Relaxed point defects in Y4Bi4Sn6RhAuO28 (P1)

Each is one defect in a periodic cell, named by the atoms that it adds and removes. Nearby atoms may have rearranged, and its site needn't be the most stable one. Unless it was free, the lattice is the bulk crystal's, which may come from another functional.

O in place of one Y atom (Au2Bi8O57Rh2Sn12Y7, charge -3), loosely relaxed in r2SCAN:
88
Lattice="-7.4344 -0.0006 -7.3707 7.4387 0.0344 -7.3748 -0.0247 -10.5173 0.0057" pbc="T T T"
Sn -0.005 -5.147 -14.703
O -0.333 -6.371 -13.077
O 0.4 -3.885 -13.111
Au 1.898 -2.579 -12.853
Sn -1.845 -7.764 -12.845
O -0.367 -9.178 -12.581
O 0.364 -1.251 -12.593
O -1.881 -0.8 -11.151
Sn -3.765 -10.476 -10.986
Sn -0.026 -10.463 -11.014
Sn 3.672 -10.444 -10.991
O 1.818 -9.603 -11.001
O -1.878 -6.871 -10.994
Y -3.707 -5.212 -11.009
Y -0.031 -5.229 -10.988
Y 3.738 -5.179 -11.021
O 1.876 -3.511 -11.05
O 1.879 -6.4 -10.934
O -1.87 -4.009 -10.943
O 4.057 -8.95 -9.706
O 3.395 -1.373 -9.619
O -0.563 -9.28 -9.492
O -3.508 -9.158 -9.404
O -4.016 -1.24 -9.391
O 0.372 -1.218 -9.449
Sn -1.904 -7.821 -9.156
Sn 5.588 -7.759 -9.175
Sn 1.849 -2.588 -9.158
Bi 2.098 -7.765 -9.113
Bi -5.508 -7.719 -9.084
Bi -1.931 -2.734 -9.065
Sn -5.568 -2.582 -9.142
Bi 5.369 -2.517 -9.053
O -3.483 -6.48 -8.878
O -0.394 -6.462 -8.907
O -3.989 -3.919 -8.881
O 0.314 -3.943 -8.927
O 3.421 -3.897 -8.876
O 4.028 -6.427 -8.849
Y 7.261 -10.301 -7.354
Y 0.064 -0.033 -7.351
Y -3.722 -10.424 -7.348
O 2.048 -9.41 -7.308
O -5.614 -9.235 -7.296
O -2.038 -8.661 -7.315
O 0.803 -8.51 -7.298
O 5.775 -8.489 -7.322
O -5.569 -6.11 -7.322
O 1.905 -6.03 -7.349
Rh -3.759 -5.195 -7.299
Sn 0.007 -5.239 -7.338
Rh 3.694 -5.145 -7.302
O -1.886 -4.302 -7.333
O 5.559 -4.269 -7.343
O 1.617 -1.853 -7.274
O -5.512 -1.71 -7.27
O 5.641 -1.194 -7.293
O -1.864 -1.148 -7.275
O 3.987 -6.457 -5.758
O 3.422 -3.944 -5.75
O -3.511 -6.501 -5.717
O -0.44 -6.403 -5.735
O -4.002 -3.946 -5.741
O 0.329 -3.935 -5.722
Bi -5.494 -7.849 -5.454
Sn -1.903 -7.828 -5.476
Au 1.85 -2.651 -5.464
Bi 5.464 -2.43 -5.502
Bi 2.104 -7.877 -5.44
Bi -1.86 -2.543 -5.432
O -3.507 -9.188 -5.235
O -4.027 -1.295 -5.235
O 0.298 -1.319 -5.169
O -0.529 -9.275 -5.144
O 3.378 -1.423 -5.055
O 4.055 -8.982 -4.934
O 1.817 -9.651 -3.729
O -1.881 -0.844 -3.674
Sn -0.043 -10.476 -3.607
O -1.873 -6.876 -3.641
O 1.864 -6.433 -3.649
Y -0.044 -5.25 -3.643
O -1.864 -4.001 -3.623
O 1.919 -3.519 -3.645
O -0.381 -9.194 -2.065
O 0.406 -1.195 -2.046
O -0.303 -6.453 -1.554
O 0.388 -3.937 -1.525

O in place of one Y atom (Au2Bi8O57Rh2Sn12Y7, charge -2, atomic moments summing to 0.9 μB), loosely relaxed in r2SCAN:
88
Lattice="-7.4344 -0.0006 -7.3707 7.4387 0.0344 -7.3748 -0.0247 -10.5173 0.0057" pbc="T T T"
Sn -0.045 -5.163 -14.69
O 0.303 -3.816 -13.164
O -0.416 -6.348 -13.066
Sn -1.906 -7.779 -12.854
Au 1.826 -2.533 -12.899
Bi -1.872 -2.447 -12.822
O -0.436 -9.157 -12.572
O 0.266 -1.188 -12.635
O 1.821 -9.608 -11.073
O 1.542 -3.27 -11.057
O -1.905 -0.763 -11.119
Sn -3.789 -10.44 -10.996
Sn -0.044 -10.403 -11.004
Sn 3.646 -10.439 -10.993
O -1.986 -6.927 -11.003
O 3.3 -5.517 -10.991
Y -0.015 -5.063 -11.031
O -1.895 -3.98 -10.984
O 2.033 -6.04 -10.927
O -0.46 -9.178 -9.445
O -3.481 -9.138 -9.432
O 3.971 -9.134 -9.429
O -4.066 -1.218 -9.439
O 3.366 -1.209 -9.425
O 0.345 -1.131 -9.406
Sn -1.904 -7.786 -9.16
Sn 1.812 -2.537 -9.162
Sn 5.546 -7.808 -9.147
Bi -5.522 -7.674 -9.076
Bi 5.321 -2.805 -9.098
Bi 2.063 -7.635 -9.023
Bi -1.987 -2.668 -9.048
O -3.502 -6.469 -8.886
O -0.377 -6.42 -8.928
O -4.037 -3.868 -8.908
O 0.279 -3.862 -8.882
O 3.348 -3.777 -8.67
O 3.992 -6.621 -8.569
Y -3.75 -10.451 -7.37
Y -0.089 -10.409 -7.372
O 1.837 -9.146 -7.371
O -1.931 -4.284 -7.363
Y 3.677 -10.427 -7.341
Y 7.352 -10.365 -7.345
O -1.898 -8.731 -7.337
O 5.547 -8.714 -7.305
O -5.606 -6.081 -7.34
O 1.828 -6.062 -7.306
Rh -3.803 -5.153 -7.348
Sn -0.037 -5.171 -7.343
O 5.507 -4.301 -7.314
O -5.539 -1.653 -7.316
O 1.807 -1.6 -7.281
O -1.908 -1.131 -7.324
O 5.536 -1.091 -7.261
O -5.591 -9.171 -7.21
Rh 3.641 -5.16 -7.229
O -3.487 -6.663 -6.02
O -0.423 -6.41 -5.78
O -4.053 -3.879 -5.84
O 3.911 -6.487 -5.702
O 0.333 -3.892 -5.748
O 3.404 -3.901 -5.725
Bi -5.345 -7.776 -5.481
Sn -1.887 -7.823 -5.501
Au 1.839 -2.571 -5.498
Bi 1.886 -7.854 -5.422
Bi -2.017 -2.655 -5.39
O -0.361 -9.204 -5.26
O -3.462 -9.171 -5.201
O 3.942 -9.154 -5.223
O -4.087 -1.291 -5.211
O 0.284 -1.257 -5.218
O 3.353 -1.257 -5.227
O 1.798 -9.595 -3.705
Y 3.686 -5.196 -3.677
O 1.891 -3.464 -3.689
O -1.922 -0.777 -3.745
Sn -0.067 -10.469 -3.636
O -1.66 -7.129 -3.632
O 1.809 -6.396 -3.594
Y -0.181 -5.328 -3.63
O -1.815 -3.927 -3.602
O 0.382 -1.178 -2.06
O -0.416 -9.243 -2.027
Sn 1.806 -2.576 -1.812
O -0.365 -6.503 -1.474
O 0.326 -3.947 -1.516

O in place of one Y atom (Au2Bi8O57Rh2Sn12Y7, charge -6, atomic moments summing to 0.9 μB), loosely relaxed in r2SCAN:
88
Lattice="-7.4344 -0.0006 -7.3707 7.4387 0.0344 -7.3748 -0.0247 -10.5173 0.0057" pbc="T T T"
O 0.329 -3.73 -13.234
O -0.355 -6.28 -13.142
Au 1.853 -2.442 -12.876
Sn -1.846 -7.66 -12.803
Bi -1.872 -2.264 -12.82
O -0.055 -0.928 -12.739
O -0.323 -8.929 -12.493
Y 0.183 -4.946 -11.199
O 1.845 -9.652 -11.084
Sn 3.664 -10.464 -10.998
Sn -3.709 -10.398 -10.977
Sn -0.033 -10.355 -11.015
O -1.819 -6.812 -10.955
O 1.524 -3.124 -11.008
O -1.833 -3.965 -10.939
O 1.43 -6.645 -10.821
O -1.845 -0.74 -10.811
O -4.058 -1.23 -9.466
O 4.002 -9.172 -9.438
O -3.479 -9.135 -9.367
O -0.391 -9.139 -9.438
O 3.359 -1.21 -9.423
O 0.383 -1.088 -9.371
Sn -1.893 -7.793 -9.161
Sn -5.6 -2.566 -9.18
Sn 5.477 -7.789 -9.125
Bi -5.536 -7.741 -9.089
O -3.51 -6.471 -9.056
Bi 5.311 -2.808 -9.091
Sn 1.797 -2.521 -9.091
Bi 1.895 -7.561 -8.975
Bi -1.953 -2.701 -9.047
O -4.051 -3.879 -8.845
O 0.296 -3.883 -8.773
O 3.337 -3.778 -8.709
O -0.376 -6.574 -8.631
O 3.931 -6.564 -8.63
O -5.616 -6.137 -7.452
Y 3.67 -10.476 -7.416
Y -0.064 -10.418 -7.397
O -1.839 -8.863 -7.359
Rh -3.767 -5.323 -7.422
Sn 7.418 -5.103 -7.371
O -1.979 -4.379 -7.419
O 5.53 -4.293 -7.377
O 5.579 -1.112 -7.417
Y -3.74 -10.467 -7.289
Y 7.367 -10.332 -7.332
O -5.594 -9.21 -7.287
O -5.508 -1.634 -7.315
O -1.861 -1.17 -7.282
O 1.852 -9.267 -7.174
O 5.518 -8.676 -7.243
O 1.832 -5.957 -7.207
Sn -0.093 -5.201 -7.215
Rh 3.668 -5.108 -7.226
O 1.861 -1.585 -7.237
O -3.398 -6.908 -6.322
O -0.336 -6.63 -5.736
O 3.976 -6.373 -5.684
O -4.059 -4.465 -5.737
O 3.495 -3.766 -5.718
Sn -1.857 -7.946 -5.518
O -0.086 -4.096 -5.548
Au 1.891 -2.568 -5.452
Bi 1.966 -7.828 -5.405
Bi -5.429 -7.635 -5.403
O 3.807 -0.872 -5.374
Bi -1.755 -2.638 -5.32
O -0.374 -9.321 -5.229
O -3.423 -9.222 -5.187
O -4.025 -1.272 -5.219
O 0.228 -1.421 -5.114
O 4.001 -8.833 -4.907
O -4.823 -5.286 -4.891
O 1.821 -9.67 -3.72
O -1.81 -7.142 -3.655
Y -0.254 -5.397 -3.674
Y 3.709 -5.121 -3.699
O 1.933 -3.479 -3.658
O -1.889 -0.818 -3.675
Sn -0.048 -10.491 -3.602
O 1.799 -6.352 -3.59
O -1.89 -3.987 -3.556
O -0.434 -9.191 -2.05
O 0.416 -1.147 -2.024
O 0.33 -3.911 -1.551
O -0.421 -6.495 -1.484

O in place of one Rh atom (Au2Bi8O57RhSn12Y8, charge -1), loosely relaxed in r2SCAN:
88
Lattice="-7.4344 -0.0006 -7.3707 7.4387 0.0344 -7.3748 -0.0247 -10.5173 0.0057" pbc="T T T"
Sn -0.039 -5.199 -14.69
O -0.542 -6.337 -13.087
O 0.362 -3.889 -13.102
Au 1.833 -2.513 -12.902
Bi -1.848 -2.513 -12.786
O -0.459 -9.236 -12.612
O 0.275 -1.309 -12.472
O 2.091 -3.405 -11.119
O -1.894 -0.781 -11.093
Sn -3.787 -10.476 -10.979
Sn -0.066 -10.4 -10.971
Sn 3.642 -10.439 -11.012
O -1.853 -6.977 -11.026
Y -0.145 -5.316 -10.998
Y 3.709 -5.269 -10.959
O 1.793 -9.635 -10.933
O 1.777 -6.344 -10.903
O -1.94 -4.02 -10.924
O 3.955 -9.114 -9.453
O -3.446 -9.213 -9.42
O -0.472 -9.163 -9.396
O -4.102 -1.224 -9.412
O 0.341 -1.208 -9.398
O 3.398 -1.205 -9.401
Sn 1.879 -2.567 -9.195
Sn -1.995 -7.761 -9.15
Sn 5.516 -7.8 -9.147
Bi -5.467 -7.654 -9.058
Bi 1.907 -7.738 -9.118
O -3.596 -6.491 -9.126
Bi 5.481 -2.696 -9.076
O 0.386 -3.936 -9.014
Bi -1.755 -2.663 -9.028
O 3.941 -6.468 -8.875
O -0.455 -6.429 -8.857
O 3.429 -3.891 -8.881
O -4.015 -3.639 -8.456
Y -0.112 -10.312 -7.367
Y 7.361 -10.333 -7.369
O 1.847 -6.059 -7.358
O 5.529 -4.25 -7.356
Y -3.771 -10.452 -7.331
Y 3.682 -10.466 -7.345
O 1.837 -9.272 -7.306
O -5.584 -9.24 -7.314
O 5.472 -8.709 -7.327
O -1.986 -8.646 -7.318
O -5.811 -6.403 -7.279
Sn 0.013 -5.162 -7.324
Rh 3.656 -5.158 -7.31
O -4.29 -4.447 -7.281
O -1.618 -3.981 -7.271
O 1.861 -1.739 -7.275
O -5.769 -1.589 -7.287
O 5.576 -1.151 -7.267
O -1.847 -1.104 -7.274
O -4.038 -3.716 -6.111
O 3.913 -6.506 -5.753
O -0.478 -6.386 -5.765
O 3.46 -3.932 -5.765
O 0.452 -3.938 -5.63
Sn -1.983 -7.775 -5.485
Sn 5.51 -7.825 -5.5
Bi -5.467 -7.726 -5.522
O -3.607 -6.53 -5.495
Au 1.932 -2.609 -5.453
Bi -1.667 -2.534 -5.482
Bi 1.883 -7.891 -5.433
O -4.122 -1.239 -5.268
O -3.459 -9.226 -5.229
O -0.421 -9.155 -5.246
O 3.942 -9.16 -5.189
O 0.329 -1.29 -5.201
O 3.422 -1.276 -5.246
O 1.794 -9.657 -3.771
O 1.771 -6.41 -3.677
Y 3.7 -5.315 -3.734
O -1.91 -0.759 -3.743
Sn -0.085 -10.42 -3.645
O -1.848 -6.975 -3.611
Y -0.115 -5.337 -3.623
O -1.907 -4.032 -3.621
O 2.068 -3.471 -3.598
O 0.288 -1.204 -2.105
O -0.453 -9.217 -2.044
Sn 1.778 -2.508 -1.788
O -0.48 -6.417 -1.542
O 0.355 -3.94 -1.516

O in place of one Rh atom (Au2Bi8O57RhSn12Y8, charge -3), loosely relaxed in r2SCAN:
88
Lattice="-7.4344 -0.0006 -7.3707 7.4387 0.0344 -7.3748 -0.0247 -10.5173 0.0057" pbc="T T T"
Sn -0.043 -5.153 -14.677
O -0.501 -6.323 -13.082
O 0.307 -3.811 -13.093
Bi 1.675 -7.791 -12.87
Bi -1.771 -2.426 -12.809
O -0.045 -1.013 -12.733
O -0.389 -8.964 -12.514
O 1.789 -9.68 -11.112
O 2.08 -3.468 -11.095
Sn 3.654 -10.456 -11.038
Sn -0.106 -10.407 -11.036
O -1.858 -6.888 -11.001
Y -0.072 -5.223 -10.995
O -1.852 -3.974 -10.974
O -1.974 -0.723 -11.035
O 1.812 -6.38 -10.93
Y -3.75 -5.152 -10.898
Y 3.696 -5.193 -10.873
O 3.919 -9.121 -9.453
O 0.375 -1.191 -9.491
O -3.457 -9.189 -9.4
O -0.456 -9.183 -9.427
O 3.384 -1.206 -9.429
O -4.15 -1.125 -9.377
Sn -1.967 -7.782 -9.164
Sn 1.859 -2.568 -9.229
Sn 5.501 -7.801 -9.144
Bi 1.882 -7.685 -9.074
O -3.57 -6.532 -9.062
Bi 5.47 -2.672 -9.082
Sn -5.583 -2.564 -9.131
Bi -2.087 -2.644 -9.111
Bi -5.47 -7.598 -9.007
O 0.509 -4.04 -9.025
O -3.972 -3.79 -9.043
O 3.441 -3.876 -8.865
O -0.419 -6.466 -8.841
O 3.923 -6.482 -8.823
Y -0.082 -10.433 -7.396
Y 3.643 -10.436 -7.364
Y 7.373 -10.443 -7.383
Sn -0.011 -5.135 -7.35
O -1.598 -3.889 -7.386
Y -3.781 -10.414 -7.318
O -5.653 -9.247 -7.254
O 1.799 -9.229 -7.287
O -1.95 -8.662 -7.323
O 5.458 -8.677 -7.296
O 1.833 -6.081 -7.321
Rh 3.644 -5.143 -7.273
O 5.517 -4.236 -7.333
O 1.826 -1.692 -7.326
O -5.657 -1.645 -7.278
O -1.912 -1.088 -7.268
O 5.488 -1.116 -7.335
O -5.792 -6.313 -7.243
O -3.317 -5.452 -6.513
O -0.478 -6.377 -5.756
O -3.584 -6.618 -5.656
O 3.869 -6.457 -5.712
O 0.42 -3.954 -5.685
O 3.385 -3.91 -5.729
O -3.613 -4.334 -5.641
Sn -1.888 -7.854 -5.472
Sn 5.465 -7.73 -5.484
Au -5.528 -2.606 -5.511
Bi -1.855 -2.612 -5.529
Au 1.858 -2.579 -5.494
Bi 1.899 -7.818 -5.425
O -3.969 -1.36 -5.261
O -3.449 -9.189 -5.21
O -0.395 -9.202 -5.237
O 3.931 -9.101 -5.168
O 0.298 -1.261 -5.249
O 3.32 -1.206 -5.249
O 1.763 -9.6 -3.727
O 1.821 -3.425 -3.675
O -1.898 -0.79 -3.687
Sn -0.074 -10.468 -3.633
Sn 3.592 -10.428 -3.607
O -1.94 -6.974 -3.63
O 1.79 -6.368 -3.612
Y -0.076 -5.233 -3.624
O -1.868 -4.02 -3.528
O -0.501 -9.232 -2.064
O 0.342 -1.212 -2.064
O -0.498 -6.406 -1.539
O 0.363 -3.933 -1.5

O in place of one Rh atom (Au2Bi8O57RhSn12Y8, charge -5), loosely relaxed in r2SCAN:
88
Lattice="-7.4344 -0.0006 -7.3707 7.4387 0.0344 -7.3748 -0.0247 -10.5173 0.0057" pbc="T T T"
Sn -0.08 -5.152 -14.621
O -0.504 -6.301 -13.035
O 0.313 -3.819 -13.007
O -0.101 -0.94 -12.908
Bi 1.685 -7.811 -12.846
Bi -1.806 -2.374 -12.826
O -0.364 -8.901 -12.438
Sn -0.099 -10.449 -11.119
O 1.802 -9.73 -11.138
O 2.176 -3.52 -11.136
O -2.007 -0.697 -11.131
O -1.804 -6.903 -10.96
O 1.813 -6.361 -10.953
Y -0.069 -5.172 -10.987
Y 3.721 -5.194 -10.869
O -1.891 -3.976 -10.937
Y -3.836 -5.082 -10.792
O 0.248 -1.646 -10.157
O 3.449 -1.28 -9.581
O -4.185 -1.16 -9.47
O -0.457 -9.331 -9.413
O -3.454 -9.231 -9.404
O 3.931 -9.146 -9.45
Sn 1.834 -2.539 -9.327
Sn -1.944 -7.834 -9.174
Sn 5.492 -7.782 -9.133
Sn -5.581 -2.631 -9.092
Bi -2.033 -2.589 -9.141
Bi -5.443 -7.626 -8.99
Bi 1.869 -7.628 -9.042
O -3.553 -6.575 -9.023
O 0.599 -4.111 -9.012
Bi 5.488 -2.712 -9.038
O -3.874 -3.73 -8.904
O -0.389 -6.52 -8.782
O 3.906 -6.463 -8.804
O 3.421 -3.835 -8.813
O 1.573 -1.229 -7.794
Y 3.476 -0.05 -7.534
O -1.508 -3.83 -7.417
O 5.403 -1.092 -7.377
Y -3.831 -10.495 -7.336
Y -0.096 -10.315 -7.251
O 1.821 -9.101 -7.274
O -1.931 -8.642 -7.321
O 5.573 -8.602 -7.282
O 1.835 -6.091 -7.279
Sn 0.019 -5.122 -7.316
O 5.468 -4.243 -7.259
O -5.597 -1.627 -7.281
O -1.896 -1.056 -7.259
O -5.674 -9.284 -7.235
O -5.831 -6.314 -7.247
Rh 3.637 -5.121 -7.226
O -3.34 -5.41 -6.557
O -3.578 -6.58 -5.716
O 3.893 -6.427 -5.676
O -0.516 -6.343 -5.73
O -3.499 -4.321 -5.633
O 0.446 -3.967 -5.632
O 3.365 -3.902 -5.623
Sn -1.906 -7.823 -5.479
Sn 5.476 -7.711 -5.452
Au -5.519 -2.608 -5.509
Bi -1.761 -2.606 -5.538
Au 1.884 -2.561 -5.516
Bi 1.981 -7.778 -5.411
O 3.305 -1.127 -5.388
O -3.95 -1.366 -5.3
O 0.35 -1.214 -5.304
O -3.466 -9.173 -5.247
O -0.407 -9.164 -5.226
O 3.937 -9.023 -5.121
O -1.863 -0.743 -3.768
Sn -3.752 -10.488 -3.706
Sn -0.051 -10.465 -3.656
Sn 3.572 -10.433 -3.665
O 1.764 -9.585 -3.73
O -2.034 -7.006 -3.625
O 1.808 -6.488 -3.563
Y -0.003 -5.226 -3.64
O -1.831 -4.048 -3.493
O 1.693 -3.843 -3.313
O -0.505 -9.199 -2.112
O 0.376 -1.202 -2.097
O -0.529 -6.34 -1.545
O 0.217 -3.72 -1.186
Y -0.118 -10.468 -0.106

O in place of one Rh atom (Au2Bi8O57RhSn12Y8, charge -2, atomic moments summing to 0.9 μB), loosely relaxed in r2SCAN:
88
Lattice="-7.4344 -0.0006 -7.3707 7.4387 0.0344 -7.3748 -0.0247 -10.5173 0.0057" pbc="T T T"
Sn -0.048 -5.175 -14.701
O -0.476 -6.368 -13.097
O 0.325 -3.862 -13.101
Bi 1.647 -7.784 -12.887
Bi -1.788 -2.459 -12.804
O 0.101 -1.118 -12.672
O -0.401 -9.051 -12.56
O 1.79 -9.656 -11.085
O 2.035 -3.469 -11.084
O -1.944 -0.728 -11.095
Sn -0.083 -10.419 -11.018
Sn 3.647 -10.446 -11.042
O -1.842 -6.91 -11.011
Y -0.067 -5.22 -10.982
O -1.863 -3.977 -10.976
O 1.811 -6.381 -10.932
Y -3.757 -5.168 -10.893
Y 3.683 -5.199 -10.796
O 3.924 -9.127 -9.452
O 0.379 -1.176 -9.461
O -3.44 -9.198 -9.409
O -0.445 -9.174 -9.425
O 3.397 -1.212 -9.438
O -4.128 -1.144 -9.387
Sn -1.961 -7.78 -9.168
Sn 1.856 -2.554 -9.213
Sn 5.498 -7.809 -9.147
Bi 1.877 -7.71 -9.077
O -3.564 -6.539 -9.053
Bi -2.092 -2.672 -9.087
Bi 5.484 -2.674 -9.074
Sn -5.582 -2.573 -9.149
Bi -5.458 -7.612 -9.034
O 0.487 -4.014 -9.011
O -3.978 -3.803 -9.032
O 3.434 -3.872 -8.853
O -0.421 -6.453 -8.845
O 3.921 -6.482 -8.809
Y -0.07 -10.406 -7.402
Y 3.661 -10.44 -7.365
Y 7.379 -10.446 -7.386
O -1.627 -3.905 -7.351
Y -3.774 -10.411 -7.321
O -5.649 -9.255 -7.269
O 1.819 -9.232 -7.289
O -1.956 -8.65 -7.322
O 5.459 -8.684 -7.304
O -5.791 -6.322 -7.273
O 1.828 -6.079 -7.306
Sn -0.012 -5.126 -7.348
Rh 3.641 -5.144 -7.262
O 5.517 -4.245 -7.328
O -5.651 -1.676 -7.288
O 1.851 -1.682 -7.315
O -1.894 -1.076 -7.255
O 5.518 -1.124 -7.308
O -3.47 -5.336 -6.487
O -0.528 -6.339 -5.754
O -3.613 -6.509 -5.661
O 3.883 -6.463 -5.709
O -3.714 -4.263 -5.658
O 0.414 -3.926 -5.693
O 3.404 -3.907 -5.724
Sn -1.899 -7.841 -5.474
Sn 5.47 -7.758 -5.485
Au -5.549 -2.624 -5.513
Au 1.874 -2.58 -5.494
Bi -1.766 -2.527 -5.514
Bi 1.918 -7.818 -5.43
O -4.005 -1.348 -5.263
O -3.468 -9.156 -5.218
O -0.392 -9.179 -5.23
O 3.93 -9.115 -5.177
O 0.303 -1.257 -5.25
O 3.352 -1.233 -5.24
O 1.78 -9.609 -3.729
O 1.826 -3.438 -3.681
O -1.895 -0.756 -3.729
Sn -0.064 -10.445 -3.63
Sn 3.611 -10.44 -3.611
O -1.994 -6.97 -3.634
O 1.785 -6.374 -3.618
Y -0.081 -5.239 -3.634
O -1.898 -4.024 -3.552
O -0.489 -9.23 -2.053
O 0.344 -1.214 -2.076
O -0.508 -6.41 -1.563
O 0.342 -3.93 -1.512

O in place of one Bi atom (Au2Bi7O57Rh2Sn12Y8, charge -3), loosely relaxed in r2SCAN:
88
Lattice="-7.4344 -0.0006 -7.3707 7.4387 0.0344 -7.3748 -0.0247 -10.5173 0.0057" pbc="T T T"
Sn 0.003 -5.138 -14.715
O -0.439 -6.364 -13.143
O 0.357 -3.853 -13.121
Au 1.87 -2.558 -12.881
Bi -1.925 -2.445 -12.818
Bi 1.9 -7.798 -12.731
O -0.398 -9.126 -12.638
O 0.274 -1.224 -12.642
O 1.797 -9.639 -11.195
O -1.922 -0.771 -11.175
Sn -0.063 -10.401 -11.055
O 1.809 -6.36 -11.083
O 1.922 -3.433 -11.061
Sn 3.64 -10.404 -11.018
O -1.947 -6.884 -11.034
Y -3.746 -5.198 -11.013
O -1.906 -3.966 -10.995
Y -0.062 -5.303 -10.94
Y 3.665 -5.254 -10.894
O -0.631 -9.255 -9.512
O 4.169 -9.174 -9.528
O -3.507 -9.115 -9.462
O 0.356 -1.152 -9.492
O -4.052 -1.199 -9.447
O 3.336 -1.155 -9.416
Bi -5.581 -7.777 -9.16
Sn -1.947 -7.767 -9.177
Sn 5.529 -7.716 -9.19
Sn -5.601 -2.533 -9.187
Sn 1.821 -2.532 -9.195
Bi -1.974 -2.699 -9.082
Bi 5.46 -2.648 -9.088
O 0.287 -3.883 -8.977
O -3.519 -6.438 -8.902
O -0.537 -6.357 -8.898
O 4.184 -6.246 -8.875
O -4.042 -3.872 -8.894
O 3.41 -3.813 -8.881
O 1.782 -8.931 -7.724
Y -0.082 -10.346 -7.495
Y 3.743 -10.199 -7.505
Y -3.745 -10.385 -7.381
Y 7.385 -10.374 -7.37
O -5.618 -9.241 -7.39
O 5.506 -8.615 -7.353
Sn -0.038 -5.148 -7.376
O -1.918 -4.235 -7.362
O 5.569 -4.218 -7.389
O -1.969 -8.677 -7.346
O -5.589 -6.054 -7.345
Rh -3.8 -5.15 -7.314
Rh 3.694 -5.083 -7.313
O 1.633 -1.81 -7.31
O -5.602 -1.67 -7.304
O -1.881 -1.108 -7.307
O 5.512 -1.048 -7.298
O 1.856 -5.845 -7.195
O 1.814 -9.864 -6.51
O -3.501 -6.464 -5.756
O -0.391 -6.429 -5.803
O 3.946 -6.42 -5.777
O -4.022 -3.924 -5.775
O 3.43 -3.888 -5.77
Bi 1.869 -7.55 -5.71
O 0.266 -3.886 -5.704
Sn -1.939 -7.783 -5.512
Sn 5.519 -7.758 -5.508
Au 1.817 -2.603 -5.49
Bi -1.856 -2.472 -5.43
O -4.054 -1.276 -5.251
O -0.492 -9.155 -5.202
O -3.489 -9.146 -5.235
O 4.026 -9.116 -5.22
O 0.225 -1.291 -5.158
O 3.354 -1.317 -5.213
Sn 3.623 -10.407 -3.684
O -1.891 -6.878 -3.672
O 1.806 -6.378 -3.726
O 1.901 -3.471 -3.67
O -1.916 -0.799 -3.732
Sn -0.065 -10.399 -3.649
O 1.789 -9.596 -3.609
Y -0.082 -5.219 -3.646
O -1.908 -3.972 -3.598
O -0.383 -9.131 -2.059
O 0.334 -1.168 -2.06
O -0.305 -6.457 -1.553
O 0.315 -3.884 -1.56

O in place of one Bi atom (Au2Bi7O57Rh2Sn12Y8, charge -5), loosely relaxed in r2SCAN:
88
Lattice="-7.4344 -0.0006 -7.3707 7.4387 0.0344 -7.3748 -0.0247 -10.5173 0.0057" pbc="T T T"
Sn -0.027 -5.143 -14.692
O -0.527 -6.337 -13.135
O 0.375 -3.916 -13.056
Au 1.843 -2.554 -12.872
O -0.559 -9.301 -12.616
O 0.315 -1.232 -12.589
Y -0.057 -5.327 -11.08
Sn -3.775 -10.47 -10.957
Sn -0.039 -10.436 -11.01
Sn 3.614 -10.416 -10.958
O -1.891 -6.95 -10.997
O 1.973 -3.383 -11.03
O -1.892 -0.802 -10.978
O 1.793 -9.634 -10.916
O 1.825 -6.316 -10.879
O -1.847 -4.022 -10.94
O -0.46 -9.181 -9.451
O -3.456 -9.122 -9.421
O 3.922 -9.109 -9.392
O -4.081 -1.257 -9.428
O 0.336 -1.195 -9.413
O 3.333 -1.183 -9.356
Bi 1.927 -7.654 -9.171
Sn -1.901 -7.795 -9.134
Sn 5.488 -7.773 -9.149
Bi 5.421 -2.666 -9.127
Bi -2.007 -2.627 -9.115
Sn 1.84 -2.554 -9.115
Bi -5.456 -7.519 -8.888
O 3.915 -6.46 -8.914
O -4.013 -3.861 -8.927
O 0.353 -3.898 -8.894
O -3.422 -6.43 -8.848
O -0.391 -6.445 -8.848
O 3.42 -3.838 -8.796
O -5.729 -9.548 -7.51
O -5.573 -5.804 -7.515
Y -0.078 -10.432 -7.406
O 5.568 -4.269 -7.38
O -1.961 -1.119 -7.378
Y 3.597 -10.446 -7.298
Y 7.204 -10.429 -7.274
O -1.852 -8.67 -7.285
O 5.466 -8.699 -7.323
O 1.863 -6.02 -7.31
Rh 3.74 -5.21 -7.283
Rh -3.723 -5.071 -7.333
Sn 0.005 -5.133 -7.306
O -1.865 -4.218 -7.348
O -5.762 -1.779 -7.311
O 5.445 -1.166 -7.293
Y -3.698 -10.251 -7.156
O 1.772 -9.229 -7.219
O 1.776 -1.588 -7.247
O -5.001 -8.442 -6.839
O 3.94 -6.557 -5.751
O -3.333 -6.326 -5.765
O -4.042 -3.876 -5.778
O -0.367 -6.334 -5.707
O 0.23 -3.755 -5.716
O 3.737 -4.058 -5.642
Sn 5.522 -7.818 -5.492
Sn -1.915 -7.724 -5.464
Bi 5.424 -2.654 -5.465
Au 1.819 -2.53 -5.453
Bi -1.825 -2.426 -5.467
Bi 1.815 -7.921 -5.374
O -0.155 -0.947 -5.392
O -4.147 -1.201 -5.262
O 3.957 -9.188 -5.176
O 3.437 -1.323 -5.196
O -3.077 -9.346 -5.083
O -0.294 -8.892 -5.05
O 1.784 -9.736 -3.772
Y -3.774 -5.258 -3.832
Y 3.709 -5.214 -3.748
O 1.889 -3.521 -3.691
Sn -0.15 -10.423 -3.648
O -1.92 -6.871 -3.597
Y -0.061 -5.206 -3.627
O -1.916 -4 -3.618
O 1.826 -6.372 -3.526
O -1.985 -0.904 -3.53
O -0.574 -9.265 -2.055
O 0.341 -1.228 -2.148
Sn 1.808 -2.591 -1.825
O 0.253 -3.919 -1.59
O -0.382 -6.512 -1.465
